Relaxed point defects in Ge3N4 (P31c)

Each is one defect in a periodic cell, named by the atoms that it adds and removes. Nearby atoms may have rearranged, and its site needn't be the most stable one. Unless it was free, the lattice is the bulk crystal's, which may come from another functional.

Cu in place of one Ge atom (CuGe35N48, charge -3), loosely relaxed in r2SCAN:
84
Lattice="4.1074 -7.1142 5.9397 -8.2148 0 5.9397 -4.1074 -7.1142 -5.9397" pbc="T T T"
N -4.105 -7.122 -4.168
N -2.758 -9.378 -2.687
N -6.741 -7.129 -2.701
N -2.781 -4.874 -2.698
N -1.611 -11.803 -1.402
N -5.417 -9.776 -1.418
N -9.338 -6.801 -1.384
N -1.104 -6.8 -1.354
N -1.236 -2.762 -1.367
N -5.827 -4.722 -1.35
N -4.096 -7.16 -1.215
Ge -5.822 -6.544 -1.196
Ge -2.721 -5.95 -1.171
Ge -3.748 -8.981 -1.148
Ge -1.483 -10.583 0.019
Ge -6.565 -10.16 -0.038
Ge -8.485 -7.707 -0.027
Ge -5.558 -3.453 -0.041
Ge -2.465 -3.054 -0.015
Ge -0.253 -7.667 0.06
N -2.981 -9.655 0.3
N -6.776 -7.115 0.254
N -2.821 -4.831 0.265
N -1.234 -11.526 1.608
N -6.002 -9.548 1.609
N -9.342 -7.421 1.591
N -1.102 -7.307 1.578
N -5.298 -4.231 1.62
N -1.764 -2.436 1.582
Ge 0.342 -12.426 1.762
Cu -2.733 -8.362 1.784
Ge -10.937 -8.326 1.776
Ge -5.837 -7.7 1.752
N -4.187 -7.077 1.818
Ge -3.815 -5.348 1.761
Ge -1.734 -0.602 1.764
N -4.083 -11.819 2.599
N -8.214 -4.747 2.566
N 0.032 -4.702 2.639
Ge -5.521 -10.716 2.942
Ge -0.236 -6.53 2.909
Ge -6.539 -4.054 2.943
Ge -4.343 -13.603 2.957
Ge -2.397 -11.11 2.994
Ge -8.479 -6.539 2.972
Ge 1.709 -4.054 2.991
Ge -9.645 -3.649 2.954
Ge -1.43 -3.629 2.956
N -6.871 -11.963 3.212
N -6.776 -7.158 3.244
N 1.513 -7.109 3.236
N -2.813 -4.814 3.222
N -6.891 -2.268 3.275
N -2.556 -9.388 3.444
N -5.357 -9.838 4.563
N -1.04 -6.701 4.59
N -5.905 -4.697 4.564
Ge -6.828 -13.015 4.727
Ge -3.723 -8.947 4.718
Ge -5.814 -6.544 4.693
Ge 2.398 -6.502 4.725
Ge -2.703 -5.933 4.679
N -4.082 -7.129 4.801
Ge -7.882 -1.813 4.752
N -0.01 -9.457 5.526
N -4.145 -2.38 5.512
N -8.256 -9.469 5.572
Ge -6.578 -10.133 5.916
Ge -0.243 -7.671 5.913
Ge -5.545 -3.504 5.919
N -6.873 -11.948 6.211
N -6.676 -7.155 6.172
N 1.493 -7.101 6.203
N -2.81 -4.844 6.167
N -6.922 -2.306 6.225
N -2.854 -9.42 6.284
N -5.889 -9.559 7.549
N -1.095 -7.413 7.546
N -5.327 -4.368 7.537
Ge -2.698 -8.312 7.729
Ge -5.825 -7.719 7.696
Ge -3.75 -5.31 7.683
N -4.088 -7.112 7.771
N -4.089 -7.125 10.725

Cu in place of one Ge atom (CuGe35N48, charge -1, atomic moments summing to 1.7 μB), loosely relaxed in r2SCAN:
84
Lattice="4.1074 -7.1142 5.9397 -8.2148 0 5.9397 -4.1074 -7.1142 -5.9397" pbc="T T T"
N -4.103 -7.123 -4.149
N -2.793 -9.397 -2.701
N -6.734 -7.121 -2.695
N -2.791 -4.853 -2.685
N -1.699 -11.809 -1.392
N -5.346 -9.84 -1.37
N -9.328 -6.806 -1.37
N -1.114 -6.814 -1.359
N -5.863 -4.688 -1.36
N -1.229 -2.76 -1.357
Ge -3.739 -8.94 -1.169
N -4.104 -7.131 -1.169
Ge -5.833 -6.519 -1.197
Ge -2.716 -5.93 -1.173
Ge -1.426 -10.61 -0.008
Ge -6.544 -10.16 -0.013
Ge -8.469 -7.703 -0.012
Ge -0.256 -7.714 0.011
Ge -5.537 -3.464 -0.024
Ge -2.449 -3.046 -0.007
N -2.813 -9.488 0.276
N -6.751 -7.102 0.272
N -2.815 -4.828 0.277
N -1.219 -11.513 1.601
N -5.926 -9.544 1.615
N -9.332 -7.433 1.602
N -1.124 -7.347 1.565
N -5.325 -4.277 1.617
N -1.77 -2.435 1.602
Ge 0.354 -12.435 1.772
Ge -10.933 -8.325 1.771
Cu -2.737 -8.315 1.787
Ge -5.847 -7.702 1.772
N -4.153 -7.06 1.804
Ge -3.79 -5.29 1.784
Ge -1.732 -0.602 1.768
N -4.094 -11.85 2.571
N -8.221 -4.749 2.573
N 0.008 -4.739 2.597
Ge -0.255 -6.543 2.937
Ge -4.351 -13.632 2.961
Ge -2.414 -11.163 2.959
Ge -5.516 -10.737 2.953
Ge -8.479 -6.537 2.968
Ge -6.553 -4.056 2.956
Ge 1.683 -4.071 2.967
Ge -9.643 -3.64 2.967
Ge -1.417 -3.627 2.964
N -6.884 -11.958 3.234
N 1.484 -7.127 3.238
N -6.912 -2.269 3.247
N -2.742 -9.402 3.281
N -6.763 -7.137 3.255
N -2.808 -4.804 3.251
N -5.329 -9.866 4.576
N -1.095 -6.771 4.577
N -5.893 -4.68 4.57
Ge -6.822 -13.028 4.735
Ge -3.751 -8.918 4.72
N -4.108 -7.111 4.742
Ge -5.845 -6.516 4.727
Ge 2.379 -6.517 4.728
Ge -2.714 -5.914 4.719
Ge -7.878 -1.807 4.745
N -8.21 -9.499 5.547
N -0.004 -9.47 5.523
N -4.113 -2.374 5.53
Ge -6.539 -10.166 5.93
Ge -0.249 -7.686 5.923
Ge -5.53 -3.487 5.923
N -6.872 -11.965 6.221
N -2.807 -9.383 6.22
N -6.721 -7.132 6.201
N 1.484 -7.108 6.209
N -2.793 -4.84 6.203
N -6.905 -2.287 6.213
N -1.102 -7.429 7.548
N -5.331 -4.364 7.539
N -5.875 -9.56 7.55
Ge -2.711 -8.308 7.712
Ge -5.837 -7.723 7.703
N -4.103 -7.11 7.728
Ge -3.759 -5.307 7.704
N -4.101 -7.12 10.705

Cu in place of one Ge atom (CuGe35N48, charge +1, atomic moments summing to 3.1 μB), loosely relaxed in r2SCAN:
84
Lattice="4.1074 -7.1142 5.9397 -8.2148 0 5.9397 -4.1074 -7.1142 -5.9397" pbc="T T T"
N -4.106 -7.12 -4.103
N -2.787 -9.39 -2.693
N -6.732 -7.108 -2.693
N -2.805 -4.841 -2.682
N -1.747 -11.811 -1.383
N -5.339 -9.874 -1.358
N -9.321 -6.787 -1.369
N -1.126 -6.811 -1.374
N -5.865 -4.677 -1.356
N -1.23 -2.76 -1.354
Ge -3.781 -8.924 -1.214
Ge -5.853 -6.507 -1.191
Ge -2.72 -5.915 -1.183
N -4.115 -7.118 -1.068
Ge -1.404 -10.641 -0.017
Ge -6.565 -10.169 -0.016
Ge -8.477 -7.701 -0.017
Ge -0.214 -7.69 -0.049
Ge -5.533 -3.471 -0.009
Ge -2.435 -3.05 0.001
N -2.757 -9.394 0.251
N -6.755 -7.099 0.277
N -2.776 -4.848 0.297
N -1.226 -11.498 1.604
N -5.899 -9.557 1.598
N -9.334 -7.429 1.598
N -1.064 -7.4 1.576
N -5.343 -4.332 1.611
N -1.771 -2.436 1.611
Ge 0.349 -12.435 1.778
Ge -10.93 -8.316 1.767
Cu -2.668 -8.29 1.789
Ge -5.889 -7.73 1.772
Ge -3.779 -5.274 1.784
Ge -1.733 -0.605 1.775
N -4.139 -7.101 1.852
N -4.105 -11.831 2.558
N -8.227 -4.739 2.569
N 0.006 -4.741 2.579
Ge -8.482 -6.522 2.948
Ge -4.35 -13.628 2.962
Ge -2.419 -11.192 2.965
Ge -5.552 -10.751 2.952
Ge -0.218 -6.524 2.979
Ge -6.561 -4.053 2.958
Ge 1.684 -4.068 2.957
Ge -9.647 -3.633 2.972
Ge -1.418 -3.632 2.957
N -6.91 -11.961 3.239
N 1.498 -7.133 3.241
N -2.794 -4.827 3.249
N -6.91 -2.266 3.243
N -2.759 -9.391 3.279
N -6.764 -7.131 3.254
N -5.349 -9.873 4.571
N -4.112 -7.112 4.643
N -1.101 -6.811 4.574
N -5.887 -4.668 4.566
Ge -6.823 -13.033 4.738
Ge -5.848 -6.493 4.719
Ge 2.385 -6.525 4.74
Ge -2.701 -5.919 4.726
Ge -7.878 -1.811 4.745
Ge -3.784 -8.925 4.755
N -8.224 -9.487 5.541
N 0.002 -9.487 5.539
N -4.119 -2.37 5.525
Ge -6.542 -10.171 5.943
Ge -0.24 -7.7 5.936
Ge -5.536 -3.48 5.924
N -6.903 -11.959 6.216
N -2.797 -9.379 6.218
N -6.703 -7.122 6.195
N 1.486 -7.11 6.217
N -2.794 -4.85 6.203
N -6.912 -2.285 6.219
N -1.098 -7.419 7.549
N -5.334 -4.36 7.537
N -5.887 -9.558 7.552
Ge -2.704 -8.301 7.717
Ge -5.828 -7.727 7.7
N -4.1 -7.112 7.666
Ge -3.769 -5.309 7.7
N -4.1 -7.122 10.696

Cu in place of one Ge atom (CuGe35N48, charge -2, atomic moments summing to 0.9 μB), loosely relaxed in r2SCAN:
84
Lattice="4.1074 -7.1142 5.9397 -8.2148 0 5.9397 -4.1074 -7.1142 -5.9397" pbc="T T T"
N -4.107 -7.122 -4.161
N -2.767 -9.375 -2.69
N -6.738 -7.129 -2.7
N -2.789 -4.856 -2.694
N -1.66 -11.805 -1.393
N -5.369 -9.802 -1.384
N -9.335 -6.815 -1.372
N -1.107 -6.805 -1.381
N -5.863 -4.704 -1.358
N -1.231 -2.762 -1.363
N -4.093 -7.139 -1.19
Ge -5.823 -6.534 -1.2
Ge -2.712 -5.935 -1.179
Ge -3.727 -8.953 -1.143
Ge -1.467 -10.593 0.011
Ge -6.542 -10.163 -0.018
Ge -8.463 -7.709 -0.018
Ge -0.249 -7.679 0.008
Ge -5.542 -3.476 -0.025
Ge -2.46 -3.049 -0.016
N -2.875 -9.533 0.31
N -6.745 -7.115 0.266
N -2.827 -4.825 0.262
N -1.111 -7.23 1.513
N -1.238 -11.519 1.611
N -5.953 -9.553 1.62
N -9.333 -7.425 1.589
N -5.306 -4.269 1.621
N -1.777 -2.433 1.591
Ge 0.337 -12.429 1.772
Ge -10.932 -8.32 1.773
Ge -5.809 -7.71 1.764
Ge -3.789 -5.326 1.774
Ge -1.736 -0.601 1.759
Cu -2.642 -8.278 1.853
N -4.15 -7.065 1.881
N -4.111 -11.868 2.573
N -8.214 -4.745 2.563
N 0.028 -4.693 2.625
Ge -0.246 -6.503 2.904
Ge -4.357 -13.644 2.958
Ge -2.441 -11.162 2.972
Ge -5.517 -10.735 2.957
Ge -8.467 -6.537 2.954
Ge -6.541 -4.059 2.95
Ge 1.706 -4.047 2.982
Ge -9.642 -3.644 2.959
Ge -1.422 -3.614 2.967
N -6.884 -11.964 3.229
N -6.757 -7.142 3.237
N 1.487 -7.112 3.221
N -2.8 -4.807 3.239
N -2.799 -9.432 3.314
N -6.9 -2.273 3.258
N -5.366 -9.864 4.584
N -1.073 -6.75 4.561
N -5.892 -4.688 4.568
Ge -6.829 -13.027 4.734
Ge -3.769 -8.945 4.74
Ge -5.821 -6.53 4.702
Ge 2.382 -6.51 4.716
Ge -2.71 -5.928 4.7
Ge -7.878 -1.811 4.746
N -4.093 -7.126 4.822
N -0.014 -9.471 5.509
N -4.118 -2.381 5.524
N -8.241 -9.483 5.576
Ge -6.575 -10.157 5.933
Ge -0.251 -7.685 5.905
Ge -5.531 -3.494 5.922
N -6.883 -11.963 6.221
N -2.824 -9.414 6.245
N -6.693 -7.149 6.174
N 1.483 -7.112 6.195
N -2.792 -4.847 6.188
N -6.908 -2.293 6.217
N -5.882 -9.559 7.549
N -1.1 -7.443 7.538
N -5.324 -4.366 7.538
Ge -2.71 -8.32 7.713
Ge -5.831 -7.721 7.691
Ge -3.75 -5.313 7.694
N -4.095 -7.116 7.765
N -4.103 -7.126 10.715

Cu in place of one Ge atom (CuGe35N48, atomic moments summing to 2.4 μB), relaxed in r2SCAN:
84
Lattice="4.1074 -7.1142 5.9397 -8.2148 0 5.9397 -4.1074 -7.1142 -5.9397" pbc="T T T"
N -4.107 -7.118 -4.116
N -2.801 -9.389 -2.701
N -6.735 -7.119 -2.694
N -2.797 -4.848 -2.687
N -1.736 -11.798 -1.378
N -5.34 -9.856 -1.367
N -9.325 -6.799 -1.371
N -1.114 -6.809 -1.373
N -5.868 -4.679 -1.366
N -1.229 -2.762 -1.358
Ge -3.751 -8.933 -1.176
Ge -5.845 -6.509 -1.198
Ge -2.715 -5.925 -1.187
N -4.111 -7.121 -1.096
Ge -1.432 -10.597 -0.006
Ge -6.552 -10.168 -0.02
Ge -8.472 -7.705 -0.018
Ge -0.233 -7.714 -0.036
Ge -5.538 -3.471 -0.02
Ge -2.441 -3.049 -0.005
N -2.808 -9.435 0.283
N -6.75 -7.102 0.272
N -2.786 -4.844 0.283
N -1.225 -11.495 1.601
N -5.924 -9.56 1.608
N -9.33 -7.434 1.598
N -1.083 -7.39 1.567
N -5.333 -4.324 1.609
N -1.771 -2.436 1.604
Ge 0.343 -12.428 1.772
Ge -10.934 -8.317 1.768
Cu -2.68 -8.281 1.809
Ge -5.871 -7.732 1.766
Ge -3.775 -5.287 1.775
Ge -1.734 -0.604 1.771
N -4.136 -7.101 1.864
N -4.102 -11.844 2.566
N -8.221 -4.742 2.566
N 0.007 -4.737 2.579
Ge -4.351 -13.63 2.959
Ge -2.425 -11.165 2.955
Ge -5.532 -10.747 2.956
Ge -8.475 -6.527 2.95
Ge -0.233 -6.526 2.959
Ge -6.554 -4.056 2.955
Ge 1.683 -4.062 2.964
Ge -9.644 -3.637 2.966
Ge -1.416 -3.627 2.96
N -6.898 -11.961 3.237
N -6.754 -7.128 3.247
N 1.492 -7.125 3.238
N -2.795 -4.825 3.244
N -6.909 -2.268 3.245
N -2.757 -9.388 3.288
N -5.34 -9.867 4.573
N -1.096 -6.792 4.574
N -5.889 -4.673 4.568
Ge -6.822 -13.032 4.737
Ge -3.768 -8.923 4.742
N -4.111 -7.111 4.698
Ge -5.846 -6.503 4.725
Ge 2.38 -6.51 4.736
Ge -2.707 -5.918 4.724
Ge -7.879 -1.808 4.742
N -8.209 -9.5 5.54
N -0.002 -9.482 5.534
N -4.115 -2.374 5.524
Ge -6.54 -10.175 5.933
Ge -0.244 -7.696 5.929
Ge -5.534 -3.481 5.925
N -6.883 -11.967 6.221
N -2.804 -9.386 6.225
N -6.716 -7.126 6.197
N 1.485 -7.111 6.211
N -2.796 -4.846 6.202
N -6.908 -2.281 6.213
N -5.883 -9.559 7.549
N -1.101 -7.426 7.547
N -5.334 -4.359 7.539
Ge -2.707 -8.305 7.715
Ge -5.834 -7.726 7.7
N -4.103 -7.112 7.698
Ge -3.765 -5.307 7.703
N -4.105 -7.119 10.703
